Relaxed point defects in MgHg4Te5 (I-4)

Each is one defect in a periodic cell, named by the atoms that it adds and removes. Nearby atoms may have rearranged, and its site needn't be the most stable one. Unless it was free, the lattice is the bulk crystal's, which may come from another functional.

Na in place of one Hg atom (Hg19Mg5NaTe25, charge +1), relaxed in r2SCAN:
50
Lattice="0 10.3555 0 -10.3555 0 0 -5.1777 5.1777 16.3779" pbc="T T T"
Hg -4.146 2.182 0.143
Mg -0.1 10.368 0.133
Te -10.436 4.458 1.001
Te -8.224 9.359 1.527
Te -4.136 7.104 1.634
Te -2.214 0.795 1.693
Te -6.074 3.042 1.943
Hg -1.126 2.891 3.209
Mg -5.069 5.127 3.374
Hg -3.274 9.155 3.357
Hg -7.22 11.303 3.384
Hg -9.03 7.746 3.618
Te -9.37 2.002 4.913
Te -2.972 4.17 4.919
Te -7.199 6.124 4.918
Te -11.402 8.292 4.955
Te -5.185 10.282 5.047
Hg -4.069 2.1 6.519
Hg -8.339 4.052 6.552
Hg -12.277 6.165 6.635
Hg -6.233 8.19 6.625
Mg -10.392 10.357 6.576
Te -6.152 3.165 8.144
Te -4.107 7.201 8.169
Te -8.302 9.363 8.151
Te -12.416 11.364 8.206
Te -10.262 5.181 8.278
Hg -7.172 11.429 9.743
Mg -5.22 5.246 9.771
Hg -3.223 9.314 9.802
Hg -11.401 13.44 9.831
Hg -9.217 7.319 9.857
Te -13.541 4.215 11.363
Te -11.399 8.367 11.387
Te -9.233 12.502 11.391
Te -7.18 6.238 11.508
Te -5.224 10.363 11.499
Hg -11.942 6.006 12.746
Mg -10.433 10.517 12.888
Hg -4.278 12.543 13.043
Hg -8.29 4.171 13.147
Hg -6.436 8.398 13.165
Te -12.376 11.653 14.412
Te -8.621 9.366 14.638
Te -10.318 5.258 14.825
Te -6.226 13.517 14.819
Te -15.008 7.736 15.369
Hg -7.329 11.289 16.23
Na -12.763 9.567 16.311
Hg -11.298 13.369 16.301

Na in place of one Hg atom (Hg39Mg10NaTe50, charge -1), relaxed in r2SCAN:
100
Lattice="-10.3555 -10.3555 -6.5512 -15.5332 5.1777 -3.2756 10.3555 0 -13.1023" pbc="T T T"
Hg -4.114 -8.265 -19.651
Hg -12.39 -4.108 -19.659
Hg -8.259 -6.204 -19.65
Mg -10.319 -0.014 -19.621
Te -2.033 -9.334 -18.029
Te -6.18 -7.227 -17.981
Te -10.337 -5.197 -17.998
Te -0.03 -5.159 -17.985
Te -14.513 -3.138 -17.994
Te -4.175 -3.121 -17.977
Te -8.281 -1.026 -18.009
Hg -11.369 -7.257 -16.358
Hg -1.03 -7.212 -16.378
Mg -15.526 -5.173 -16.376
Mg -5.171 -5.177 -16.364
Hg -9.309 -3.109 -16.372
Hg 1.008 -3.11 -16.392
Hg -13.44 -1.037 -16.403
Hg -3.084 -1.037 -16.378
Hg -7.247 1.025 -16.356
Mg -5.192 5.133 -16.39
Te -13.475 -6.182 -14.767
Te -17.573 -4.161 -14.763
Te -7.218 -4.166 -14.75
Te 3.136 -4.145 -14.771
Te -3.119 4.169 -14.756
Te -9.325 -8.321 -14.689
Te -3.14 -6.204 -14.746
Te -11.372 -2.05 -14.718
Te -1.005 -2.013 -14.697
Te -5.157 0.003 -14.728
Te -9.338 2.055 -14.708
Te 1.028 2.055 -14.71
Hg -4.147 -8.272 -13.086
Hg -18.632 -6.211 -13.098
Hg -8.268 -6.214 -13.075
Hg -12.417 -4.141 -13.094
Hg -2.055 -4.135 -13.128
Hg -16.559 -2.075 -13.101
Hg -6.203 -2.077 -13.093
Hg 4.151 -2.072 -13.108
Mg -10.361 0.003 -13.116
Mg 0.009 0.018 -13.086
Hg -4.126 2.092 -13.1
Hg -8.266 4.15 -13.101
Te -20.698 -5.168 -11.468
Te -10.354 -5.177 -11.452
Te 0.015 -5.183 -11.476
Te -4.121 -3.125 -11.465
Te -8.312 -0.994 -11.521
Te 2.059 -1.012 -11.485
Te -12.403 1.007 -11.497
Te -2.036 1.03 -11.477
Te -16.548 -7.224 -11.439
Te -6.193 -7.239 -11.414
Te -14.509 -3.135 -11.438
Te -6.19 3.134 -11.433
Hg -7.299 -9.335 -9.807
Hg -11.373 -7.29 -9.817
Mg -15.511 -5.191 -9.823
Mg -5.154 -5.149 -9.846
Hg -19.673 -3.09 -9.781
Hg -9.265 -3.087 -9.826
Hg 1.04 -3.1 -9.833
Hg -13.439 -1.045 -9.818
Hg -3.095 -1.036 -9.83
Hg -7.254 1.03 -9.831
Hg 3.108 1.042 -9.817
Hg -11.383 3.082 -9.829
Te -7.155 -4.091 -8.288
Te -9.394 -8.417 -8.194
Te -13.468 -6.188 -8.212
Te -3.123 -6.209 -8.219
Te -17.544 -4.172 -8.215
Te -11.366 -2.061 -8.166
Te -1.016 -2.058 -8.166
Te -15.531 -0.007 -8.198
Te -5.163 0.024 -8.201
Te 5.186 -0.006 -8.18
Te -9.331 2.037 -8.156
Te -21.643 -2.048 -8.092
Na -8.239 -6.235 -6.598
Hg -2.09 -4.149 -6.552
Hg -6.204 -2.08 -6.586
Hg -14.49 2.072 -6.554
Hg -4.136 2.092 -6.563
Hg -12.421 -4.144 -6.506
Hg -16.569 -2.08 -6.55
Mg -10.347 -0.02 -6.547
Mg -0.001 -0.019 -6.542
Te 2.057 -1.047 -4.957
Te -2.06 1.012 -4.96
Te -4.16 -3.131 -4.883
Te -8.29 -1.02 -4.937
Te -12.389 1.02 -4.937
Te -16.562 3.089 -4.892
Hg -3.089 -1.036 -3.282
Hg -7.254 1.034 -3.279
Hg -11.384 3.117 -3.276
Te -5.166 0.012 -1.638
